Relaxed structures from a DFT study of Si3H8 adsorbed on Si-terminated Mo3Si(110)

They can include metastable forms and reference structures, such as a clean host or a free molecule. Learned potentials proposed many of the starting structures, and made any amorphous part.

A slab (H8Mo48Si27), relaxed in rev-vdW-DF2 with the first 32 atoms held:
83
Lattice="11.9807 0 0 -3.9936 11.2955 0 0 0 25" pbc="T T F"
Si 5.99 0 6
Si 9.984 1.412 6
Si 1.997 2.824 6
Si 5.99 4.236 6
Si -1.997 5.648 6
Si 1.997 7.06 6
Si 5.99 8.472 6
Si -1.997 9.884 6
Mo 0.499 0.706 6.865
Mo 3.494 0.706 6.865
Mo -0.499 3.53 6.865
Mo 8.486 3.53 6.865
Mo 4.493 6.354 6.865
Mo 7.488 6.354 6.865
Mo 0.499 9.178 6.865
Mo 3.494 9.178 6.865
Mo 7.987 0.706 7.729
Mo 5.99 2.118 7.729
Mo 3.994 3.53 7.729
Mo 1.997 4.942 7.729
Mo 0 6.354 7.729
Mo -1.997 7.766 7.729
Mo 7.987 9.178 7.729
Mo 5.99 10.589 7.729
Mo 1.498 2.118 8.594
Mo 10.483 2.118 8.594
Mo 6.489 4.942 8.594
Mo 9.485 4.942 8.594
Mo 2.496 7.766 8.594
Mo 5.491 7.766 8.594
Mo -1.498 10.589 8.594
Mo 1.498 10.589 8.594
Si -0.002 0.016 9.434
Si 3.997 1.404 9.44
Si 7.994 2.831 9.437
Si 0.002 4.226 9.43
Si 4.011 5.653 9.44
Si 7.972 7.055 9.431
Si 0.008 8.472 9.417
Si 3.983 9.885 9.443
Mo 9.396 0.649 10.316
Mo 6.54 0.781 10.331
Mo 5.475 3.424 10.312
Mo 2.591 3.588 10.32
Mo 1.441 6.263 10.319
Mo -1.435 6.438 10.314
Mo -2.566 9.087 10.319
Mo 6.511 9.288 10.319
Mo 1.998 0.697 11.138
Mo 0.026 2.14 11.149
Mo -0.033 10.558 11.12
Mo 9.998 3.55 11.16
Mo 8.002 4.962 11.159
Mo 5.997 6.365 11.165
Mo 3.99 7.77 11.166
Mo 1.986 9.156 11.158
Mo 0.466 4.876 12.111
Mo 3.564 5.024 12.078
Mo 8.431 7.714 12.106
Mo -0.457 7.828 12.102
Mo 7.554 10.678 12.082
Mo 7.6 2.229 12.219
Mo 4.415 1.999 12.259
Mo 4.392 10.517 12.26
Si 5.953 0.024 12.639
Si 10.01 1.355 12.643
Si 2.051 2.888 12.697
Si 5.941 4.157 12.666
Si -1.945 5.722 12.69
Si 1.956 6.991 12.692
Si 6.032 8.562 12.694
Si -2.034 9.834 12.697
H 7.455 2.324 14.039
H 4.705 2.474 13.968
H 4.519 10.428 14.074
Si 7.945 0.722 14.395
H 3.165 0.037 14.613
Si 4.122 1.174 14.862
H 9.13 1.032 15.277
Si 6.097 0.338 15.842
H 3.44 2.108 15.822
H 1.984 10.151 16.037
H 6.379 0.953 17.182

A slab (H8Mo48Si27), relaxed in rev-vdW-DF2 with the first 32 atoms held:
83
Lattice="11.9807 0 0 -3.9936 11.2955 0 0 0 25" pbc="T T F"
Si 5.99 0 6
Si 9.984 1.412 6
Si 1.997 2.824 6
Si 5.99 4.236 6
Si -1.997 5.648 6
Si 1.997 7.06 6
Si 5.99 8.472 6
Si -1.997 9.884 6
Mo 0.499 0.706 6.865
Mo 3.494 0.706 6.865
Mo -0.499 3.53 6.865
Mo 8.486 3.53 6.865
Mo 4.493 6.354 6.865
Mo 7.488 6.354 6.865
Mo 0.499 9.178 6.865
Mo 3.494 9.178 6.865
Mo 7.987 0.706 7.729
Mo 5.99 2.118 7.729
Mo 3.994 3.53 7.729
Mo 1.997 4.942 7.729
Mo 0 6.354 7.729
Mo -1.997 7.766 7.729
Mo 7.987 9.178 7.729
Mo 5.99 10.589 7.729
Mo 1.498 2.118 8.594
Mo 10.483 2.118 8.594
Mo 6.489 4.942 8.594
Mo 9.485 4.942 8.594
Mo 2.496 7.766 8.594
Mo 5.491 7.766 8.594
Mo -1.498 10.589 8.594
Mo 1.498 10.589 8.594
Si 0.016 0.006 9.437
Si 3.973 1.406 9.442
Si 7.998 2.83 9.427
Si 3.996 5.659 9.44
Si 7.987 7.049 9.439
Si 0.007 8.479 9.436
Si 3.986 9.877 9.424
Si -0.009 4.232 9.461
Mo 9.428 0.618 10.314
Mo 6.551 0.793 10.315
Mo 5.428 3.44 10.305
Mo 2.509 3.639 10.325
Mo 1.415 6.29 10.314
Mo -1.42 6.417 10.317
Mo -2.525 9.083 10.321
Mo 6.559 9.264 10.317
Mo 7.969 4.921 11.141
Mo 4.016 7.79 11.143
Mo 1.994 0.702 11.169
Mo -0.016 2.1 11.16
Mo 9.982 3.517 11.163
Mo 5.992 6.351 11.151
Mo 2.002 9.195 11.16
Mo 0.007 10.605 11.164
Mo 4.443 2.065 12.1
Mo 7.533 2.179 12.105
Mo 3.557 5.021 12.06
Mo 8.428 7.673 12.083
Mo 4.45 10.523 12.095
Mo 7.539 10.637 12.124
Mo -0.399 7.869 12.204
Mo 0.41 4.892 12.347
Si 2.03 7.004 12.637
Si 6.037 0.076 12.69
Si 9.937 1.337 12.683
Si 2.03 2.842 12.719
Si 5.942 4.167 12.684
Si 9.96 5.696 12.662
Si 6.045 8.535 12.689
Si -2.044 9.806 12.694
H -0.519 7.979 14.035
H 1.719 2.431 14.393
Si 0.033 6.441 14.4
Si 0.845 3.812 14.634
H 9.716 3.32 15.282
H 1.193 6.827 15.284
H -1.093 6.178 15.375
H 1.858 4.358 15.602
H 11.08 1.357 15.753
Si -0.957 2.848 15.829
H -0.844 3.259 17.262

A slab (H8Mo48Si27), relaxed in rev-vdW-DF2 with the first 32 atoms held:
83
Lattice="11.9807 0 0 -3.9936 11.2955 0 0 0 25" pbc="T T F"
Si 5.99 0 6
Si 9.984 1.412 6
Si 1.997 2.824 6
Si 5.99 4.236 6
Si -1.997 5.648 6
Si 1.997 7.06 6
Si 5.99 8.472 6
Si -1.997 9.884 6
Mo 0.499 0.706 6.865
Mo 3.494 0.706 6.865
Mo -0.499 3.53 6.865
Mo 8.486 3.53 6.865
Mo 4.493 6.354 6.865
Mo 7.488 6.354 6.865
Mo 0.499 9.178 6.865
Mo 3.494 9.178 6.865
Mo 7.987 0.706 7.729
Mo 5.99 2.118 7.729
Mo 3.994 3.53 7.729
Mo 1.997 4.942 7.729
Mo 0 6.354 7.729
Mo -1.997 7.766 7.729
Mo 7.987 9.178 7.729
Mo 5.99 10.589 7.729
Mo 1.498 2.118 8.594
Mo 10.483 2.118 8.594
Mo 6.489 4.942 8.594
Mo 9.485 4.942 8.594
Mo 2.496 7.766 8.594
Mo 5.491 7.766 8.594
Mo -1.498 10.589 8.594
Mo 1.498 10.589 8.594
Si 0.003 0.014 9.432
Si 3.993 1.41 9.447
Si -0.003 4.219 9.438
Si 7.985 7.056 9.415
Si 0.007 8.477 9.429
Si 3.981 9.879 9.432
Si 7.982 2.834 9.452
Si 4.003 5.641 9.456
Mo 9.405 0.641 10.311
Mo 6.518 0.81 10.31
Mo 5.437 3.452 10.35
Mo 2.582 3.58 10.315
Mo 1.459 6.251 10.309
Mo -1.437 6.441 10.315
Mo -2.556 9.091 10.317
Mo 6.553 9.268 10.315
Mo 8.018 4.978 11.149
Mo 6.016 6.403 11.139
Mo 4.002 7.774 11.147
Mo 1.986 9.164 11.146
Mo 1.978 0.686 11.16
Mo -0.004 2.107 11.158
Mo 9.981 3.532 11.161
Mo -0.017 10.569 11.151
Mo 0.433 4.86 12.072
Mo 8.44 7.706 12.105
Mo -0.458 7.828 12.111
Mo 4.435 10.505 12.065
Mo 7.527 10.659 12.111
Mo 4.375 1.917 12.21
Mo 3.591 5.105 12.215
Mo 7.577 2.243 12.259
Si 6.063 0.025 12.634
Si 6.003 4.257 12.649
Si 9.948 1.335 12.686
Si 2.032 2.935 12.669
Si -1.943 5.717 12.694
Si 1.919 7.007 12.669
Si 6.036 8.55 12.693
Si -2.047 9.815 12.695
H 3.261 5.564 13.936
H 3.735 1.713 13.963
H 7.858 1.919 14.008
Si 6.646 3.021 14.583
Si 4.75 4.972 14.565
Si 4.924 1.522 15.041
H 5.332 6.23 15.126
H 5.319 0.099 15.28
H 7.527 3.574 15.667
H 4.09 4.201 15.664
H 4.021 1.924 16.17

A slab (H8Mo48Si27), relaxed in rev-vdW-DF2 with the first 32 atoms held:
83
Lattice="11.9807 0 0 -3.9936 11.2955 0 0 0 25" pbc="T T F"
Si 5.99 0 6
Si 9.984 1.412 6
Si 1.997 2.824 6
Si 5.99 4.236 6
Si -1.997 5.648 6
Si 1.997 7.06 6
Si 5.99 8.472 6
Si -1.997 9.884 6
Mo 0.499 0.706 6.865
Mo 3.494 0.706 6.865
Mo -0.499 3.53 6.865
Mo 8.486 3.53 6.865
Mo 4.493 6.354 6.865
Mo 7.488 6.354 6.865
Mo 0.499 9.178 6.865
Mo 3.494 9.178 6.865
Mo 7.987 0.706 7.729
Mo 5.99 2.118 7.729
Mo 3.994 3.53 7.729
Mo 1.997 4.942 7.729
Mo 0 6.354 7.729
Mo -1.997 7.766 7.729
Mo 7.987 9.178 7.729
Mo 5.99 10.589 7.729
Mo 1.498 2.118 8.594
Mo 10.483 2.118 8.594
Mo 6.489 4.942 8.594
Mo 9.485 4.942 8.594
Mo 2.496 7.766 8.594
Mo 5.491 7.766 8.594
Mo -1.498 10.589 8.594
Mo 1.498 10.589 8.594
Si 0.003 0.012 9.438
Si 3.991 1.4 9.438
Si 7.993 2.831 9.439
Si -0.007 4.232 9.426
Si 4.01 5.657 9.441
Si 7.97 7.051 9.441
Si 0.007 8.476 9.426
Si 3.988 9.876 9.439
Mo 9.405 0.641 10.315
Mo 6.569 0.771 10.315
Mo 5.463 3.43 10.321
Mo 2.563 3.618 10.315
Mo 1.44 6.268 10.319
Mo -1.44 6.44 10.319
Mo -2.563 9.089 10.315
Mo 6.518 9.278 10.321
Mo 0.02 2.142 11.139
Mo -0.02 10.566 11.139
Mo 1.997 0.706 11.15
Mo 9.989 3.545 11.161
Mo 7.993 4.95 11.168
Mo 5.99 6.354 11.172
Mo 3.988 7.758 11.168
Mo 1.992 9.162 11.162
Mo 4.429 2.031 12.082
Mo 0.455 4.877 12.103
Mo 3.547 4.995 12.115
Mo 8.434 7.713 12.116
Mo -0.455 7.831 12.103
Mo 7.551 10.676 12.082
Mo 7.588 2.21 12.227
Mo 4.393 10.497 12.227
Si 5.966 0.057 12.646
Si 10.008 1.356 12.645
Si 2.045 2.887 12.689
Si 5.946 4.158 12.694
Si -1.954 5.718 12.694
Si 1.954 6.989 12.694
Si 6.035 8.55 12.694
Si -2.045 9.821 12.689
H 7.475 2.312 14.053
H 4.506 10.399 14.054
Si 7.987 0.707 14.383
H 10.636 2.348 15.435
H 1.333 10.376 15.427
Si 6.141 0.266 15.84
Si 9.832 1.152 15.84
H 5.263 1.474 15.911
H 6.728 11.247 15.902
H 9.282 1.419 17.208
H 2.698 11.28 17.205
